Relaxed point defects in Sn3P4O14 (P21/c)

Each is one defect in a periodic cell, named by the atoms that it adds and removes. Nearby atoms may have rearranged, and its site needn't be the most stable one. Unless it was free, the lattice is the bulk crystal's, which may come from another functional.

O in place of one P atom (O57P15Sn12, charge -3), loosely relaxed in r2SCAN:
84
Lattice="6.4463 0 7.8622 2.719 8.8671 -7.3189 -2.719 8.8671 7.3189" pbc="T T T"
P 2.838 7.387 -4.523
O 2.462 8.204 -3.354
O 2.852 11.749 -3.258
O 0.825 5.737 -2.163
Sn 3.513 10.196 -2.06
O 1.346 14.265 -1.963
P 6.827 8.668 -1.799
O 5.424 8.702 -1.357
O 3.158 5.684 -1.231
P 1.63 6.075 -0.902
O 3.646 12.56 -0.722
O 1.598 7.562 -0.606
Sn 0.104 8.872 -0.008
O 1.224 5.242 0.28
O 3.395 11.805 0.485
O 1.992 14.37 0.453
O 5.703 5.399 0.583
O 7.649 10.292 1.043
O 1.362 0.908 1.122
O 1.306 9.773 1.331
O -0.471 7.509 1.4
Sn 2.039 3.75 1.653
O 6.057 12.041 1.848
P 5.48 4.677 1.891
Sn 2.263 12.842 1.89
O 8.526 7.731 2.036
O 3.652 9.233 1.975
P 5.549 13.532 2.196
O 4.065 4.621 2.353
P 2.221 9.168 2.428
O 1.677 16.532 2.447
O 1.795 7.596 2.474
Sn 5.523 8.309 2.51
P 0.252 7.186 2.719
O 4.196 13.438 2.84
O 6.386 5.313 2.967
O 0.299 5.693 2.982
O 0.036 14.735 2.987
O 2.222 1.085 3.466
Sn -1.115 4.273 3.671
O -0.29 8.011 3.84
O 6.527 9.715 3.825
O 1.949 9.756 3.774
Sn 7.791 4.497 4.168
O 4.392 7.873 4.297
O 6.301 3.174 4.758
O 6.287 12.001 4.829
O 0.012 12.452 4.77
P 6.206 10.51 5.062
O 4.648 1.334 5.312
O 4.683 10.129 5.438
O 2.345 13.024 5.478
P 4.241 8.571 5.627
Sn 0.758 8.923 5.613
P 0.901 12.997 5.903
O 2.215 3.208 6.1
O 0.753 6.669 6.051
Sn 4.212 13.949 6.144
Sn 3.398 4.968 6.201
O 2.872 8.565 6.211
O 7.022 10.126 6.31
P -0.66 6.236 6.444
O -1.458 7.559 6.586
O 5.242 7.971 6.627
O 5.023 16.925 6.609
O 4.822 3.646 7.169
O 0.635 12.256 7.181
O 5.188 12.5 7.467
Sn 6.386 0.048 7.807
O 2.828 5.449 8.22
P 4.791 2.939 8.495
O 4.99 10.197 8.455
P 4.844 11.691 8.691
O 0.949 8.959 8.97
O 3.296 12.008 9.021
O 5.752 3.527 9.498
P -0.443 9.145 9.53
Sn 2.867 8.246 9.807
O 5.615 12.132 9.934
O 3.851 5.272 10.503
O 3.818 9.765 11.077
O 1.672 7.924 11.54
P 3.46 10.546 12.313
O 4.24 10.15 13.571

O in place of one P atom (O57P15Sn12, charge -2, atomic moments summing to 0.9 μB), loosely relaxed in r2SCAN:
84
Lattice="6.4463 0 7.8622 2.719 8.8671 -7.3189 -2.719 8.8671 7.3189" pbc="T T T"
P 2.919 7.456 -4.456
Sn 1.38 4.526 -3.689
Sn 1.546 13.113 -3.651
O 2.655 8.305 -3.257
O 2.763 11.664 -3.228
O 0.858 5.766 -2.157
Sn 3.635 10.197 -2.184
O 1.287 14.219 -1.977
P 6.754 8.789 -1.759
O 0.592 10.092 -1.526
O 5.325 8.937 -1.352
O 3.194 5.714 -1.223
P 1.663 6.097 -0.894
O 3.746 12.63 -0.773
O 1.62 7.579 -0.584
Sn 0.087 8.853 0.025
O 3.181 11.653 0.096
O 1.257 5.248 0.28
O 1.944 14.307 0.436
Sn 9.074 8.912 0.512
O 5.776 5.421 0.573
O 1.397 0.915 1.081
O 7.657 10.292 1.083
O -0.494 7.472 1.415
O 1.302 9.74 1.365
Sn 2.144 3.798 1.609
Sn 2.223 12.681 1.738
O 6.02 12.026 1.776
P 5.53 4.709 1.881
O 3.636 9.184 1.998
P 5.522 13.526 2.115
O 8.541 7.833 2.159
O 4.103 4.679 2.323
O 1.742 16.575 2.443
O 1.765 7.547 2.5
Sn 5.511 8.257 2.543
P 2.207 9.113 2.461
O 4.114 13.409 2.615
P 0.214 7.155 2.743
O 6.418 5.34 2.976
O 0.24 5.661 3.017
O 0.081 14.816 3.071
O 2.221 1.148 3.437
O -0.325 8.002 3.849
O 1.948 9.698 3.811
O 6.55 9.64 3.863
O 4.391 7.822 4.328
O 4.28 16.868 4.288
O 6.345 3.192 4.779
O 6.278 11.945 4.819
O 0.059 12.486 4.759
P 6.216 10.455 5.086
O 4.63 1.418 5.332
O 4.69 10.082 5.459
O 2.391 13.064 5.46
Sn 0.756 8.905 5.618
P 4.234 8.53 5.654
P 0.951 13.034 5.888
O 2.21 3.125 5.995
O 0.663 6.668 6.062
Sn 4.277 13.94 6.136
Sn 3.513 4.918 6.153
O 2.86 8.516 6.228
P -0.739 6.202 6.439
O -1.605 7.478 6.597
O 5.232 7.936 6.663
O 4.857 17.016 6.694
O 4.882 3.63 7.186
O 0.691 12.286 7.168
O 5.214 12.475 7.459
O 2.933 5.455 8.149
P 4.788 2.931 8.517
O 4.997 10.196 8.498
P 4.863 11.696 8.7
O 1.003 9.05 8.994
O 3.321 12.034 9.033
P -0.408 9.19 9.496
O 5.702 3.534 9.556
Sn 2.852 8.225 9.889
O 5.642 12.167 9.933
O 3.742 5.223 10.517
O 3.783 9.776 11.094
P 3.461 10.57 12.331
O 4.215 10.13 13.587
